Relaxed surfaces of ErPtAs (P63/mmc)

Miller indices refer to the conventional cell with roughly a = 4.2 Å, c = 15.0 Å. A slab's termination, or an adsorbate's site, needn't be the most stable one. Unless it was free, the lattice is the bulk crystal's, which may come from another functional.

A (10-14) slab (12 As, 12 Er and 12 Pt atoms), relaxed in RPBE:
36
Lattice="4.3122 0 0 0 21.3676 0 0 0 21.763" pbc="T T F"
As 0 8.407 7.683
As 2.156 13.878 7.838
As 0 2.146 7.95
Pt 2.156 3.265 8.136
As 2.156 18.118 8.074
Pt 0 19.31 8.177
Er 2.156 21.363 8.181
Er 0 15.926 8.321
Er 0 5.369 8.484
Er 2.156 10.596 8.475
Pt 0 12.869 8.599
Pt 2.156 7.633 8.813
Pt 0 0.577 10.115
Pt 2.156 16.78 10.306
As 2.156 5.736 10.45
As 0 11.299 10.521
Er 2.156 2.852 10.881
Er 0 8.183 10.858
Er 2.156 13.535 10.881
Er 0 18.888 10.905
As 0 15.772 11.242
As 2.156 21.335 11.313
Pt 2.156 10.291 11.457
Pt 0 5.126 11.648
Pt 2.156 19.438 12.95
Pt 0 14.201 13.164
Er 0 0.334 13.279
Er 2.156 16.474 13.288
Er 0 11.145 13.442
Pt 2.156 2.438 13.627
Er 2.156 5.708 13.582
Pt 0 7.76 13.586
As 2.156 8.953 13.689
As 0 3.558 13.813
As 2.156 13.193 13.925
As 0 18.663 14.079

A (10-14) slab with N added as an adsorbate (24 As, 24 Er, 1 N and 24 Pt atoms), relaxed in RPBE with the first 40 atoms held:
73
Lattice="8.6244 0 0 0 21.3676 0 0 0 21.763" pbc="T T F"
As 0 8.407 6.433
As 4.312 8.407 6.433
As 2.156 13.878 6.588
As 6.468 13.878 6.588
As 0 2.146 6.7
As 4.312 2.146 6.7
As 2.156 18.118 6.824
As 6.468 18.118 6.824
Pt 2.156 3.265 6.886
Pt 6.468 3.265 6.886
Pt 0 19.31 6.927
Pt 4.312 19.31 6.927
Er 2.156 21.363 6.931
Er 6.468 21.363 6.931
Er 0 15.926 7.071
Er 4.312 15.926 7.071
Er 0 5.369 7.234
Er 4.312 5.369 7.234
Er 2.156 10.596 7.225
Er 6.468 10.596 7.225
Pt 0 12.869 7.349
Pt 4.312 12.869 7.349
Pt 2.156 7.633 7.563
Pt 6.468 7.633 7.563
Pt 0 0.577 8.865
Pt 4.312 0.577 8.865
Pt 2.156 16.78 9.056
Pt 6.468 16.78 9.056
As 2.156 5.736 9.2
As 6.468 5.736 9.2
As 0 11.299 9.271
As 4.312 11.299 9.271
Er 2.156 2.852 9.631
Er 6.468 2.852 9.631
Er 0 8.183 9.608
Er 4.312 8.183 9.608
Er 2.156 13.535 9.631
Er 6.468 13.535 9.631
Er 0 18.888 9.655
Er 4.312 18.888 9.655
As 0 15.776 9.999
As 4.312 15.788 10.032
As 2.158 21.325 10.05
As 6.466 21.306 10.028
Pt 2.157 10.276 10.192
Pt 6.468 10.275 10.191
Pt 0 5.146 10.405
Pt 4.312 5.125 10.39
Pt 6.512 19.442 11.718
Pt 2.113 19.451 11.718
Pt 0.001 14.016 11.81
Pt 4.312 14.201 11.921
Er 4.33 0.408 11.986
Er 8.603 0.445 11.972
Er 0 11.073 12.178
Er 4.313 11.132 12.178
Er 1.915 16.485 12.232
Er 6.718 16.482 12.235
Er 2.168 5.71 12.325
Er 6.456 5.722 12.32
Pt 0 7.74 12.335
Pt 4.312 7.783 12.346
Pt 2.15 2.467 12.378
Pt 6.475 2.514 12.404
As 2.153 8.944 12.439
As 6.471 8.945 12.438
As 0.011 3.593 12.583
As 4.303 3.569 12.572
As 2.18 13.174 12.662
As 6.445 13.177 12.663
As 4.311 18.807 12.842
As 0.002 18.877 12.957
N 0.004 17.027 13.183

A (10-14) slab with N added as an adsorbate (24 As, 24 Er, 1 N and 24 Pt atoms), relaxed in RPBE with the first 40 atoms held:
73
Lattice="8.6244 0 0 0 21.3676 0 0 0 21.763" pbc="T T F"
As 0 8.407 6.433
As 4.312 8.407 6.433
As 2.156 13.878 6.588
As 6.468 13.878 6.588
As 0 2.146 6.7
As 4.312 2.146 6.7
As 2.156 18.118 6.824
As 6.468 18.118 6.824
Pt 2.156 3.265 6.886
Pt 6.468 3.265 6.886
Pt 0 19.31 6.927
Pt 4.312 19.31 6.927
Er 2.156 21.363 6.931
Er 6.468 21.363 6.931
Er 0 15.926 7.071
Er 4.312 15.926 7.071
Er 0 5.369 7.234
Er 4.312 5.369 7.234
Er 2.156 10.596 7.225
Er 6.468 10.596 7.225
Pt 0 12.869 7.349
Pt 4.312 12.869 7.349
Pt 2.156 7.633 7.563
Pt 6.468 7.633 7.563
Pt 0 0.577 8.865
Pt 4.312 0.577 8.865
Pt 2.156 16.78 9.056
Pt 6.468 16.78 9.056
As 2.156 5.736 9.2
As 6.468 5.736 9.2
As 0 11.299 9.271
As 4.312 11.299 9.271
Er 2.156 2.852 9.631
Er 6.468 2.852 9.631
Er 0 8.183 9.608
Er 4.312 8.183 9.608
Er 2.156 13.535 9.631
Er 6.468 13.535 9.631
Er 0 18.888 9.655
Er 4.312 18.888 9.655
As 0 15.778 9.976
As 4.312 15.776 9.977
As 2.164 21.228 10.003
As 6.46 21.228 10.003
Pt 2.168 10.32 10.172
Pt 6.456 10.32 10.172
Pt 0 5.173 10.306
Pt 4.312 5.151 10.38
As 0 2.931 11.633
Pt 2.151 19.38 11.711
Pt 6.473 19.38 11.711
Er 4.312 0.496 11.942
Pt 0 14.234 11.914
Pt 4.312 14.248 11.922
Er 0 0.137 12.011
Er 2.146 16.458 12.042
Er 6.478 16.458 12.042
Er 0 11.215 12.186
Er 4.312 11.234 12.203
Er 2.148 5.811 12.372
Er 6.476 5.811 12.372
Pt 4.312 7.895 12.375
As 2.17 9.095 12.418
As 6.455 9.095 12.418
Pt 2.218 2.596 12.489
Pt 6.407 2.597 12.489
N 0 5.959 12.508
Pt 0 8.052 12.527
As 2.158 13.244 12.69
As 6.467 13.244 12.691
As 4.312 3.705 12.833
As 4.312 18.731 12.842
As 0 18.62 12.858
